Relaxed point defects in LiNb5O8 (P21/c)

Each is one defect in a periodic cell, named by the atoms that it adds and removes. Nearby atoms may have rearranged, and its site needn't be the most stable one. Unless it was free, the lattice is the bulk crystal's, which may come from another functional.

One Li vacancy (Li7Nb40O64, charge -1), loosely relaxed in r2SCAN:
111
Lattice="-4.7136 0 -9.5051 8.1329 -9.7237 0.0358 -8.1329 -9.7237 -0.0358" pbc="T T T"
Nb 2.354 -8.432 -9.362
O -5.572 -2.328 -9.355
Li -5.749 -13.907 -9.277
O -5.619 -12.051 -9.35
Nb -5.785 -8.458 -9.34
Li -5.699 -4.166 -9.258
O -9.138 -7.494 -8.765
O -1.053 -7.463 -8.716
Nb -9.074 -11.164 -8.587
Nb -0.942 -11.163 -8.481
Nb -10.818 -8.676 -8.546
Nb -2.679 -8.677 -8.474
O -2.726 -2.483 -8.354
O -2.735 -12.197 -8.254
O -4.476 -9.736 -8.11
O 3.674 -9.718 -8.115
O -4.317 -4.894 -8.115
O -4.381 -14.594 -8.042
O 1.907 -7.241 -7.773
Nb -6.221 -10.912 -7.706
Nb 1.927 -10.839 -7.684
O -6.21 -7.301 -7.742
Nb -7.811 -8.581 -7.545
Nb 0.344 -8.597 -7.524
O -7.798 -12.26 -7.374
O 0.364 -12.227 -7.322
O -9.551 -9.711 -7.269
O -1.436 -9.695 -7.201
O -1.595 -14.566 -7.027
O -1.599 -4.845 -7.017
O -3.337 -17.115 -6.944
O -3.345 -7.415 -6.898
Nb -3.333 -3.7 -6.769
Nb -4.955 -15.884 -6.654
Nb -3.356 -13.463 -6.686
Nb -4.933 -6.04 -6.581
O -4.958 -12.176 -6.526
O -4.909 -2.421 -6.536
O -6.792 -9.73 -6.18
O 1.316 -9.691 -6.167
O -6.674 -4.879 -6.19
O -6.685 -14.609 -6.149
O -8.417 -7.34 -5.979
O -0.274 -7.32 -5.933
Nb -2.042 -16.004 -5.702
Nb -0.307 -13.509 -5.731
Nb -2.05 -6.307 -5.705
Nb -0.322 -3.797 -5.744
O -2.01 -12.332 -5.536
O -2.008 -2.632 -5.533
Li -5.405 -9.038 -5.038
Nb -5.378 -3.604 -4.988
Nb -5.375 -13.285 -4.896
O -5.526 -7.187 -4.933
O 2.674 -7.035 -4.903
Nb 0.651 -15.874 -4.586
O -7.311 -12.256 -4.622
O 0.888 -12.253 -4.591
Nb 0.639 -6.117 -4.581
Li -7.446 -10.406 -4.529
Li 1.053 -10.398 -4.539
O -2.734 -16.771 -3.997
O -2.719 -7.107 -3.984
Nb -2.615 -13.128 -3.812
Nb -4.397 -5.951 -3.76
Nb -2.642 -3.423 -3.807
Nb -4.415 -15.639 -3.653
O -4.434 -12.116 -3.574
O 3.654 -12.234 -3.466
O 1.963 -14.595 -3.369
O -6.052 -9.716 -3.386
O 1.927 -4.849 -3.317
O 2.115 -9.724 -3.151
O 0.2 -17.024 -2.985
Nb 0.203 -13.424 -2.977
O 0.202 -7.265 -2.948
Nb 0.183 -3.686 -2.947
Nb -1.341 -15.679 -2.768
Nb -1.404 -5.973 -2.765
O -1.353 -12.053 -2.603
O -1.395 -2.333 -2.604
O -3.142 -14.58 -2.493
O -3.16 -4.882 -2.491
O -3.292 -9.749 -2.294
O 4.759 -9.76 -2.217
O -5.063 -7.2 -2.182
O 3.035 -7.121 -2.094
Nb -5.05 -10.865 -2.011
Nb 3.089 -10.987 -1.939
Nb -6.643 -8.549 -1.855
Nb 1.462 -8.466 -1.873
O -6.641 -12.158 -1.819
O 1.466 -12.188 -1.729
O -8.391 -9.716 -1.462
O -0.326 -14.596 -1.371
O -0.246 -9.704 -1.383
O -0.359 -4.874 -1.393
O -2.033 -16.928 -1.183
O -1.996 -7.235 -1.176
Nb -2.02 -10.792 -1.032
Nb -3.766 -8.292 -0.979
Nb 6.107 -10.765 -0.935
Nb 4.394 -8.299 -0.894
O -3.706 -11.959 -0.802
O 4.424 -11.962 -0.701
Li 1.036 -5.578 -0.26
O 0.902 -17.129 -0.171
Li 1.03 -15.271 -0.228
Nb -7.087 -11.008 -0.23
O 0.908 -7.46 -0.157
Nb 1.056 -11.05 -0.123

One Nb vacancy (Li8Nb39O64, charge +1), loosely relaxed in r2SCAN:
111
Lattice="-4.7136 0 -9.5051 8.1329 -9.7237 0.0358 -8.1329 -9.7237 -0.0358" pbc="T T T"
O -5.577 -12.009 -9.36
Nb 2.356 -8.502 -9.379
O -5.551 -2.345 -9.363
Nb -5.759 -8.392 -9.333
Li -5.672 -4.205 -9.339
Li -5.822 -13.838 -9.217
O -9.131 -7.478 -8.764
O -1.011 -7.542 -8.741
Nb -9.07 -11.153 -8.592
Nb -10.807 -8.661 -8.588
Nb -0.91 -11.22 -8.517
Nb -2.686 -8.668 -8.412
O -2.688 -2.475 -8.324
O -2.75 -12.187 -8.185
O -4.474 -9.707 -8.093
O 3.677 -9.722 -8.104
O -4.349 -4.883 -8.137
O -4.365 -14.54 -7.945
Nb -6.191 -10.864 -7.707
Nb 1.911 -10.92 -7.692
O -6.234 -7.264 -7.734
O 1.813 -7.339 -7.746
O -7.691 -12.345 -7.532
Nb 0.307 -8.718 -7.503
Nb -7.788 -8.568 -7.542
O 0.364 -12.27 -7.3
O -9.55 -9.706 -7.295
O -1.471 -9.748 -7.208
O -1.567 -4.87 -6.996
O -3.33 -17.022 -6.899
O -1.76 -14.446 -6.883
O -3.379 -7.427 -6.898
Nb -5.011 -15.998 -6.836
Nb -3.369 -3.748 -6.74
Nb -3.542 -13.211 -6.594
O -4.982 -12.109 -6.467
Nb -4.924 -6.015 -6.534
O -4.902 -2.412 -6.512
O -6.647 -14.753 -6.367
O -6.83 -9.732 -6.168
O 1.415 -9.706 -6.11
O -6.689 -4.85 -6.126
Nb -0.15 -3.852 -5.987
O -0.313 -7.422 -5.915
O -8.47 -7.327 -5.927
Nb -1.976 -15.961 -5.662
Nb -0.33 -13.502 -5.68
Nb -2.074 -6.332 -5.692
O -1.932 -2.781 -5.517
O -2.101 -12.303 -5.409
Li -5.432 -9.031 -5.016
O 2.694 -7.147 -4.992
Li 2.806 -9.065 -4.946
O -5.577 -7.179 -4.911
Nb -5.369 -3.573 -4.931
O -7.566 -12.376 -4.655
Nb 0.698 -6.15 -4.725
Li -7.453 -10.489 -4.552
Nb 0.653 -15.861 -4.528
O 0.815 -12.234 -4.531
Li 0.692 -10.396 -4.509
O -2.789 -16.655 -3.98
O -2.678 -7.127 -3.966
Nb -4.376 -5.93 -3.782
Nb -2.619 -3.447 -3.796
Nb -4.509 -15.532 -3.741
Nb -2.745 -12.918 -3.598
O -4.398 -12.088 -3.608
O 3.727 -12.185 -3.467
O -6.092 -9.75 -3.371
O 2.008 -4.827 -3.417
O 1.973 -14.603 -3.312
O 2.085 -9.735 -3.27
O 0.296 -7.245 -3.032
O 0.16 -17.004 -2.919
Nb 0.262 -13.467 -2.93
Nb 0.348 -3.615 -2.937
Nb -1.338 -5.953 -2.834
Nb -1.379 -15.684 -2.716
O -1.297 -12.088 -2.579
O -1.317 -2.36 -2.606
O -3.21 -14.524 -2.482
O -3.096 -4.895 -2.465
O 4.805 -9.793 -2.264
O -3.299 -9.722 -2.281
O -5.062 -7.217 -2.198
O 3.154 -7.185 -2.237
Nb -5.031 -10.861 -2.051
Nb 3.089 -10.938 -1.927
Nb 1.474 -8.472 -1.906
O -6.572 -12.218 -1.754
Nb -6.635 -8.532 -1.849
O 1.5 -12.195 -1.708
O -8.377 -9.745 -1.455
O -0.22 -4.896 -1.502
O -0.221 -9.677 -1.382
O -0.406 -14.563 -1.317
O -2.021 -16.964 -1.172
O -1.97 -7.224 -1.225
Nb 6.123 -10.82 -0.985
Nb -2.013 -10.727 -0.977
Nb -3.751 -8.24 -0.983
Nb 4.392 -8.33 -0.943
O -3.678 -11.933 -0.823
O 4.429 -11.996 -0.735
Li 1.021 -15.231 -0.219
Nb -7.063 -11.022 -0.19
O 1.013 -7.456 -0.196
Li 1.118 -5.554 -0.225
O 0.854 -17.113 -0.149
Nb 1.06 -11.02 -0.128

One Nb vacancy (Li8Nb39O64, charge +3), loosely relaxed in r2SCAN:
111
Lattice="-4.7136 0 -9.5051 8.1329 -9.7237 0.0358 -8.1329 -9.7237 -0.0358" pbc="T T T"
O -5.584 -12.036 -9.367
Nb 2.352 -8.474 -9.381
Nb -5.761 -8.424 -9.378
O -5.537 -2.32 -9.359
Li -5.686 -4.169 -9.318
Li -5.832 -13.865 -9.239
O -9.121 -7.469 -8.756
O -1.004 -7.534 -8.746
Nb -9.062 -11.149 -8.572
Nb -10.784 -8.657 -8.577
Nb -0.91 -11.234 -8.5
Nb -2.669 -8.708 -8.488
O -2.751 -12.208 -8.195
O -2.73 -2.388 -8.235
O -4.475 -9.715 -8.133
O 3.673 -9.685 -8.117
O -4.381 -14.57 -7.959
O -4.276 -4.885 -8.031
O 1.771 -7.306 -7.757
Nb -6.205 -10.86 -7.732
Nb 1.912 -10.894 -7.692
O -6.226 -7.299 -7.73
O -7.709 -12.361 -7.541
Nb 0.297 -8.713 -7.497
Nb -7.784 -8.633 -7.534
O 0.384 -12.276 -7.305
O -9.577 -9.698 -7.276
O -1.473 -9.756 -7.22
O -1.6 -4.854 -6.95
O -3.328 -17.052 -6.903
Nb -4.997 -16.032 -6.853
O -1.767 -14.465 -6.888
O -3.355 -7.427 -6.944
Nb -4.96 -6.119 -6.677
Nb -3.35 -3.638 -6.677
Nb -3.566 -13.232 -6.608
O -4.993 -12.127 -6.475
O -4.921 -2.373 -6.497
O -6.644 -14.764 -6.318
O -6.689 -4.87 -6.153
O -6.775 -9.717 -6.137
O 1.419 -9.682 -6.109
Nb -0.128 -3.863 -5.976
O -0.327 -7.454 -5.885
O -8.462 -7.356 -5.919
Nb -1.963 -15.985 -5.675
Nb -0.341 -13.504 -5.71
Nb -2.051 -6.348 -5.689
O -1.933 -2.766 -5.493
O -2.116 -12.315 -5.424
Li -5.356 -9.028 -5.009
O -5.492 -7.098 -4.958
O 2.689 -7.145 -5.001
Li 2.833 -9.073 -4.942
Nb -5.384 -3.556 -4.94
Nb 0.686 -6.171 -4.712
Nb 0.644 -15.84 -4.561
O -7.567 -12.403 -4.639
O 0.817 -12.242 -4.557
Li -7.412 -10.502 -4.548
Li 0.68 -10.399 -4.522
O -2.796 -16.652 -3.992
O -2.672 -7.121 -3.959
Nb -4.508 -15.524 -3.764
Nb -4.342 -5.91 -3.761
Nb -2.603 -3.396 -3.741
Nb -2.744 -12.925 -3.616
O -4.447 -12.147 -3.589
O 3.699 -12.243 -3.437
O 1.992 -4.849 -3.396
O 1.969 -14.612 -3.347
O -6.05 -9.717 -3.31
O 2.096 -9.752 -3.245
O 0.273 -7.203 -2.982
O 0.159 -16.979 -2.912
Nb 0.249 -13.463 -2.946
Nb 0.362 -3.636 -2.911
Nb -1.352 -5.922 -2.811
Nb -1.4 -15.664 -2.722
O -1.302 -12.097 -2.597
O -1.295 -2.339 -2.615
O -3.216 -14.523 -2.488
O -3.152 -4.872 -2.456
O -3.366 -9.728 -2.267
O 3.148 -7.188 -2.262
O 4.787 -9.785 -2.245
O -5.036 -7.188 -2.224
Nb -5.024 -10.944 -2.057
Nb 3.078 -10.97 -1.9
Nb -6.663 -8.453 -1.922
Nb 1.465 -8.466 -1.939
O -6.589 -12.251 -1.713
O 1.487 -12.221 -1.72
O -8.37 -9.712 -1.46
O -0.226 -4.887 -1.457
O -0.235 -9.684 -1.413
O -0.395 -14.576 -1.337
O -2.032 -16.947 -1.176
O -1.988 -7.188 -1.202
Nb 6.123 -10.785 -0.971
Nb -2.006 -10.727 -0.98
Nb 4.375 -8.305 -0.957
Nb -3.73 -8.235 -0.958
O -3.699 -11.922 -0.813
O 4.443 -11.986 -0.732
O 0.906 -17.131 -0.182
Li 1.059 -15.213 -0.232
Nb -7.066 -10.994 -0.189
O 0.982 -7.473 -0.213
Li 1.165 -5.572 -0.231
Nb 1.051 -11.06 -0.131

One Nb vacancy (Li8Nb39O64, charge -1), loosely relaxed in r2SCAN:
111
Lattice="-4.7136 0 -9.5051 8.1329 -9.7237 0.0358 -8.1329 -9.7237 -0.0358" pbc="T T T"
O -5.543 -12.023 -9.359
Nb 2.335 -8.516 -9.367
Nb -5.762 -8.381 -9.356
O -5.57 -2.353 -9.366
Li -5.688 -4.208 -9.336
Li -5.788 -13.837 -9.212
O -9.147 -7.476 -8.76
O -0.998 -7.511 -8.724
Nb -9.088 -11.146 -8.602
Nb -10.815 -8.66 -8.594
Nb -0.926 -11.198 -8.525
Nb -2.69 -8.642 -8.506
O -2.686 -2.5 -8.325
O -2.741 -12.197 -8.207
O -4.462 -9.71 -8.124
O 3.661 -9.721 -8.086
O -4.367 -4.869 -8.138
O -4.363 -14.541 -7.941
Nb 1.907 -10.931 -7.687
Nb -6.206 -10.843 -7.732
O -6.23 -7.268 -7.743
O 1.811 -7.34 -7.744
Nb -7.766 -8.603 -7.552
O -7.693 -12.33 -7.52
Nb 0.28 -8.709 -7.502
O 0.345 -12.267 -7.301
O -9.542 -9.712 -7.283
O -1.475 -9.742 -7.214
O -1.552 -4.877 -7.003
O -3.342 -17.009 -6.891
O -1.756 -14.454 -6.888
O -3.361 -7.396 -6.914
Nb -5.023 -15.994 -6.82
Nb -3.363 -3.764 -6.735
Nb -3.537 -13.191 -6.616
O -4.97 -12.1 -6.461
Nb -4.914 -6.017 -6.532
O -4.901 -2.424 -6.523
O -6.654 -14.754 -6.379
O -6.799 -9.714 -6.149
O 1.395 -9.714 -6.128
O -6.69 -4.85 -6.134
Nb -0.148 -3.852 -5.983
O -0.307 -7.419 -5.911
O -8.47 -7.338 -5.922
Nb -1.967 -15.968 -5.667
Nb -0.33 -13.515 -5.673
Nb -2.077 -6.333 -5.694
O -1.924 -2.772 -5.529
O -2.104 -12.313 -5.403
Li 2.774 -9.071 -4.966
Li -5.456 -9.033 -4.983
O 2.698 -7.164 -4.981
O -5.576 -7.18 -4.908
Nb -5.354 -3.579 -4.931
O -7.554 -12.363 -4.667
Nb 0.706 -6.16 -4.692
Li -7.433 -10.48 -4.562
Nb 0.646 -15.856 -4.528
O 0.812 -12.239 -4.532
Li 0.719 -10.397 -4.503
O -2.781 -16.674 -3.983
O -2.671 -7.123 -3.967
Nb -4.37 -5.922 -3.78
Nb -2.622 -3.452 -3.813
Nb -4.505 -15.567 -3.719
Nb -2.753 -12.934 -3.587
O -4.378 -12.072 -3.585
O 3.742 -12.123 -3.544
O -6.128 -9.762 -3.377
O 2.024 -4.824 -3.412
O 1.984 -14.6 -3.311
O 2.09 -9.739 -3.349
O 0.298 -7.249 -3.021
Nb 0.348 -3.614 -2.956
O 0.165 -17.016 -2.943
Nb 0.27 -13.472 -2.924
Nb -1.306 -5.973 -2.83
Nb -1.369 -15.693 -2.72
O -1.299 -12.111 -2.573
O -1.316 -2.344 -2.614
O -3.215 -14.544 -2.465
O -3.075 -4.884 -2.474
O 4.836 -9.788 -2.257
O -3.301 -9.721 -2.273
O -5.056 -7.212 -2.183
O 3.157 -7.196 -2.208
Nb 3.088 -10.883 -1.975
Nb -5.061 -10.814 -2.019
O -6.602 -12.198 -1.76
Nb 1.508 -8.571 -1.8
Nb -6.617 -8.543 -1.809
O 1.544 -12.209 -1.706
O -0.235 -4.861 -1.502
O -8.377 -9.745 -1.436
O -0.221 -9.707 -1.394
O -0.392 -14.573 -1.315
O -2.018 -16.981 -1.174
O -1.974 -7.215 -1.231
Nb 6.12 -10.842 -0.997
Nb -3.743 -8.258 -0.968
Nb -2.01 -10.741 -0.949
Nb 4.373 -8.333 -0.931
O -3.669 -11.946 -0.811
O 4.43 -11.982 -0.741
Li 1.012 -15.247 -0.199
Nb -7.057 -11.02 -0.165
Nb 1.06 -11.005 -0.169
O 0.916 -7.379 -0.169
Li 1.074 -5.535 -0.233
O 0.811 -17.108 -0.122

One Nb vacancy (Li8Nb39O64, charge -3), loosely relaxed in r2SCAN:
111
Lattice="-4.7136 0 -9.5051 8.1329 -9.7237 0.0358 -8.1329 -9.7237 -0.0358" pbc="T T T"
Nb 2.359 -8.525 -9.366
Nb -5.763 -8.383 -9.363
O -5.568 -2.363 -9.359
O -5.56 -12.026 -9.344
Li -5.685 -4.203 -9.338
Li -5.769 -13.83 -9.217
O -9.164 -7.479 -8.773
O -1.017 -7.506 -8.729
Nb -1.009 -11.153 -8.564
Nb -9.139 -11.122 -8.647
Nb -10.819 -8.672 -8.584
Nb -2.694 -8.67 -8.529
O -2.684 -2.531 -8.349
O -2.761 -12.23 -8.214
O -4.471 -9.698 -8.115
O 3.667 -9.733 -8.075
O -4.378 -4.864 -8.138
O -4.367 -14.526 -7.922
Nb -6.219 -10.826 -7.751
Nb 1.882 -10.935 -7.701
O 1.873 -7.394 -7.688
O -6.224 -7.256 -7.744
Nb -7.765 -8.582 -7.565
O -7.711 -12.304 -7.528
Nb 0.294 -8.721 -7.511
O 0.308 -12.242 -7.32
O -9.523 -9.717 -7.267
O -1.453 -9.735 -7.175
O -1.537 -4.871 -7.005
O -3.346 -16.998 -6.893
O -1.763 -14.437 -6.884
O -3.361 -7.394 -6.899
Nb -5.044 -15.96 -6.778
Nb -3.363 -3.776 -6.738
Nb -3.53 -13.154 -6.618
O -4.973 -12.073 -6.465
Nb -4.902 -6.026 -6.523
O -4.899 -2.43 -6.523
O -6.646 -14.734 -6.39
O -6.807 -9.713 -6.154
O 1.391 -9.733 -6.12
O -6.696 -4.846 -6.136
Nb -0.146 -3.81 -6.007
O -0.286 -7.377 -5.944
O -8.499 -7.323 -5.94
Nb -0.331 -13.5 -5.672
Nb -2.081 -6.331 -5.699
Nb -1.995 -15.944 -5.647
O -1.921 -2.765 -5.528
O -2.114 -12.308 -5.387
Li 2.746 -9.074 -4.967
Li -5.471 -9.036 -4.993
O -5.585 -7.191 -4.91
O 2.68 -7.177 -4.947
Nb -5.353 -3.581 -4.927
O -7.55 -12.353 -4.669
Nb 0.712 -6.156 -4.685
Nb 0.631 -15.865 -4.554
Li -7.427 -10.475 -4.563
O 0.814 -12.231 -4.535
Li 0.728 -10.395 -4.498
O -2.782 -16.682 -3.958
O -2.668 -7.135 -3.971
Nb -4.378 -5.946 -3.778
Nb -2.626 -3.464 -3.804
Nb -4.506 -15.595 -3.674
Nb -2.752 -12.947 -3.564
O -4.387 -12.108 -3.586
O 3.748 -12.149 -3.53
O -6.122 -9.764 -3.388
O 2.078 -9.742 -3.361
O 2.026 -4.831 -3.412
O 1.98 -14.615 -3.32
O 0.17 -17.021 -2.952
O 0.289 -7.249 -3.029
Nb 0.345 -3.625 -2.96
Nb 0.273 -13.474 -2.936
Nb -1.311 -5.97 -2.838
Nb -1.354 -15.687 -2.717
O -1.288 -12.109 -2.579
O -1.32 -2.35 -2.629
O -3.093 -4.897 -2.472
O -3.203 -14.553 -2.437
O 4.823 -9.78 -2.29
O -3.312 -9.736 -2.312
O -5.04 -7.24 -2.185
O 3.178 -7.206 -2.178
Nb 3.067 -10.869 -1.967
Nb -5.061 -10.828 -2.021
O -6.612 -12.198 -1.776
Nb -6.601 -8.555 -1.804
Nb 1.544 -8.573 -1.776
O 1.536 -12.211 -1.731
O -8.364 -9.757 -1.455
O -0.239 -4.857 -1.496
O -0.211 -9.709 -1.403
O -0.369 -14.573 -1.308
O -1.974 -7.185 -1.222
O -1.99 -16.945 -1.145
Nb 6.128 -10.817 -0.994
Nb -2.004 -10.73 -0.962
Nb -3.692 -8.294 -0.956
Nb 4.46 -8.362 -0.888
O -3.648 -11.963 -0.827
O 4.46 -11.97 -0.728
Li 1.007 -15.255 -0.171
Nb -7.06 -11.025 -0.174
Nb 1.061 -10.998 -0.165
O 0.907 -7.367 -0.186
Li 1.048 -5.542 -0.225
O 0.837 -17.105 -0.142

One Nb vacancy (Li8Nb39O64, charge -5, atomic moments summing to 1.8 μB), loosely relaxed in r2SCAN:
111
Lattice="-4.7136 0 -9.5051 8.1329 -9.7237 0.0358 -8.1329 -9.7237 -0.0358" pbc="T T T"
O -5.567 -12.037 -9.353
Nb -5.755 -8.391 -9.362
Nb 2.372 -8.476 -9.327
Li -5.682 -4.18 -9.313
O -5.565 -2.352 -9.342
Li -5.732 -13.858 -9.233
O -9.16 -7.488 -8.781
Nb -9.153 -11.114 -8.665
O -1.004 -7.481 -8.732
Nb -1.001 -11.133 -8.559
Nb -10.813 -8.675 -8.557
Nb -2.668 -8.667 -8.535
O -2.683 -2.535 -8.351
O -2.729 -12.247 -8.263
O -4.376 -14.54 -8.052
O -4.455 -9.696 -8.115
O 3.677 -9.744 -8.072
O -4.37 -4.86 -8.136
Nb -6.197 -10.829 -7.758
Nb 1.878 -10.909 -7.699
O -6.218 -7.264 -7.745
O 1.961 -7.348 -7.695
Nb -7.768 -8.586 -7.567
O -7.698 -12.294 -7.524
Nb 0.36 -8.634 -7.506
O 0.307 -12.221 -7.313
O -9.509 -9.725 -7.249
O -1.401 -9.702 -7.186
O -1.529 -4.851 -6.985
O -3.321 -17.1 -6.897
O -1.741 -14.45 -6.908
O -3.344 -7.396 -6.896
Nb -3.55 -13.245 -6.659
Nb -3.365 -3.775 -6.729
Nb -4.933 -15.828 -6.606
O -4.95 -12.082 -6.496
Nb -4.895 -6.03 -6.522
O -4.901 -2.43 -6.514
O -6.679 -14.703 -6.338
O -6.802 -9.727 -6.157
O 1.392 -9.716 -6.11
O -6.699 -4.85 -6.147
O -8.508 -7.323 -5.979
Nb -0.138 -3.78 -6.008
O -0.292 -7.337 -5.934
Nb -2.08 -15.94 -5.667
Nb -0.347 -13.496 -5.677
Nb -2.096 -6.312 -5.678
O -1.945 -2.754 -5.513
O -2.109 -12.311 -5.413
Li 2.734 -9.063 -4.966
Li -5.475 -9.042 -4.998
O -5.584 -7.202 -4.919
O 2.606 -7.216 -4.888
Nb -5.363 -3.589 -4.933
Nb 0.607 -15.887 -4.589
O -7.595 -12.321 -4.645
O 0.83 -12.231 -4.553
Li -7.43 -10.464 -4.563
Nb 0.689 -6.128 -4.645
Li 0.741 -10.401 -4.501
O -2.674 -7.146 -3.959
O -2.781 -16.702 -3.936
Nb -4.387 -5.955 -3.777
Nb -2.628 -3.463 -3.794
Nb -4.508 -15.615 -3.71
Nb -2.736 -12.943 -3.607
O -4.387 -12.115 -3.605
O 3.737 -12.16 -3.524
O -6.119 -9.773 -3.397
O 2.081 -9.75 -3.357
O 2 -4.843 -3.38
O 1.972 -14.622 -3.333
O 0.171 -17.026 -2.968
Nb 0.269 -13.476 -2.963
O 0.264 -7.261 -3.01
Nb 0.328 -3.652 -2.958
Nb -1.322 -5.97 -2.816
Nb -1.362 -15.686 -2.747
O -1.295 -12.096 -2.598
O -1.356 -2.362 -2.608
O -3.196 -14.538 -2.472
O -3.118 -4.902 -2.467
O -3.312 -9.754 -2.327
O 4.832 -9.77 -2.284
O -5.036 -7.259 -2.188
O 3.152 -7.219 -2.167
Nb 3.075 -10.87 -1.958
Nb -5.06 -10.849 -2.026
O -6.614 -12.213 -1.77
Nb -6.603 -8.574 -1.803
Nb 1.553 -8.577 -1.77
O 1.529 -12.194 -1.743
O -0.277 -4.849 -1.458
O -8.37 -9.753 -1.44
O -0.216 -9.712 -1.405
O -0.375 -14.574 -1.347
O -1.987 -16.937 -1.152
O -1.984 -7.192 -1.204
Nb 6.118 -10.808 -0.96
Nb -2.003 -10.737 -0.966
Nb -3.688 -8.322 -0.952
Nb 4.459 -8.35 -0.894
O -3.644 -11.976 -0.825
O 4.457 -11.983 -0.727
O 0.874 -17.112 -0.156
Li 0.961 -15.27 -0.184
Nb -7.061 -11.018 -0.18
Nb 1.068 -11.011 -0.16
O 0.908 -7.371 -0.179
Li 1.02 -5.551 -0.228

One Nb vacancy (Li8Nb39O64, charge -4, atomic moments summing to 0.9 μB), loosely relaxed in r2SCAN:
111
Lattice="-4.7136 0 -9.5051 8.1329 -9.7237 0.0358 -8.1329 -9.7237 -0.0358" pbc="T T T"
Nb -5.756 -8.383 -9.365
O -5.573 -2.36 -9.355
O -5.555 -12.027 -9.346
Nb 2.367 -8.513 -9.341
Li -5.688 -4.193 -9.334
Li -5.762 -13.837 -9.203
O -9.16 -7.491 -8.784
Nb -9.147 -11.127 -8.67
O -1.004 -7.489 -8.73
Nb -0.998 -11.137 -8.562
Nb -10.805 -8.693 -8.577
Nb -2.676 -8.66 -8.53
O -2.684 -2.542 -8.361
O -2.75 -12.215 -8.212
O 3.673 -9.754 -8.08
O -4.461 -9.689 -8.115
O -4.382 -4.865 -8.139
O -4.365 -14.511 -7.907
Nb -6.209 -10.82 -7.756
Nb 1.876 -10.929 -7.701
O 1.924 -7.396 -7.679
O -6.225 -7.258 -7.746
Nb -7.771 -8.581 -7.567
O -7.692 -12.305 -7.541
Nb 0.327 -8.681 -7.505
O 0.302 -12.232 -7.311
O -9.508 -9.735 -7.265
O -1.43 -9.715 -7.18
O -1.548 -4.866 -7.002
O -3.307 -17.11 -6.914
O -1.764 -14.433 -6.879
O -3.359 -7.396 -6.901
Nb -4.969 -15.936 -6.706
Nb -3.373 -3.777 -6.736
Nb -3.524 -13.149 -6.612
O -4.964 -12.052 -6.466
Nb -4.902 -6.03 -6.527
O -4.908 -2.434 -6.52
O -6.707 -14.75 -6.401
O -6.805 -9.714 -6.158
O 1.395 -9.727 -6.113
O -6.704 -4.852 -6.136
O -8.508 -7.323 -5.964
Nb -0.144 -3.806 -6.032
O -0.3 -7.374 -5.927
Nb -2.06 -15.945 -5.66
Nb -0.341 -13.499 -5.666
Nb -2.093 -6.325 -5.689
O -1.941 -2.768 -5.531
O -2.112 -12.299 -5.381
Li 2.746 -9.064 -4.964
Li -5.473 -9.035 -4.998
O -5.588 -7.193 -4.916
O 2.668 -7.175 -4.921
Nb -5.362 -3.588 -4.929
O -7.587 -12.337 -4.676
Nb 0.695 -6.135 -4.674
Nb 0.613 -15.881 -4.571
Li -7.428 -10.473 -4.57
O 0.817 -12.235 -4.535
Li 0.735 -10.398 -4.497
O -2.673 -7.143 -3.964
O -2.774 -16.679 -3.938
Nb -4.381 -5.951 -3.776
Nb -2.629 -3.464 -3.81
Nb -4.497 -15.568 -3.712
Nb -2.742 -12.947 -3.551
O -4.388 -12.114 -3.605
O 3.738 -12.154 -3.528
O -6.119 -9.768 -3.395
O 2.082 -9.741 -3.36
O 2.005 -4.826 -3.411
O 1.976 -14.623 -3.325
O 0.169 -17.026 -2.958
O 0.28 -7.252 -3.024
Nb 0.329 -3.634 -2.978
Nb 0.277 -13.478 -2.934
Nb -1.315 -5.972 -2.826
Nb -1.355 -15.686 -2.719
O -1.277 -12.098 -2.577
O -1.347 -2.355 -2.628
O -3.104 -4.899 -2.474
O -3.198 -14.544 -2.431
O 4.826 -9.77 -2.285
O -3.308 -9.749 -2.324
O -5.04 -7.252 -2.189
O 3.174 -7.195 -2.177
Nb 3.073 -10.867 -1.963
Nb -5.06 -10.845 -2.028
O -6.613 -12.21 -1.785
Nb -6.604 -8.571 -1.806
Nb 1.556 -8.557 -1.782
O 1.538 -12.202 -1.727
O -8.371 -9.758 -1.454
O -0.259 -4.848 -1.483
O -0.208 -9.702 -1.406
O -0.364 -14.576 -1.305
O -1.981 -7.19 -1.213
O -1.979 -16.939 -1.136
Nb 6.122 -10.814 -0.981
Nb -1.999 -10.73 -0.965
Nb -3.691 -8.312 -0.963
Nb 4.459 -8.345 -0.894
O -3.636 -11.98 -0.84
O 4.454 -11.974 -0.729
Li 0.99 -15.265 -0.152
Nb -7.064 -11.03 -0.189
Nb 1.063 -10.988 -0.168
O 0.911 -7.365 -0.185
Li 1.034 -5.54 -0.232
O 0.862 -17.113 -0.143
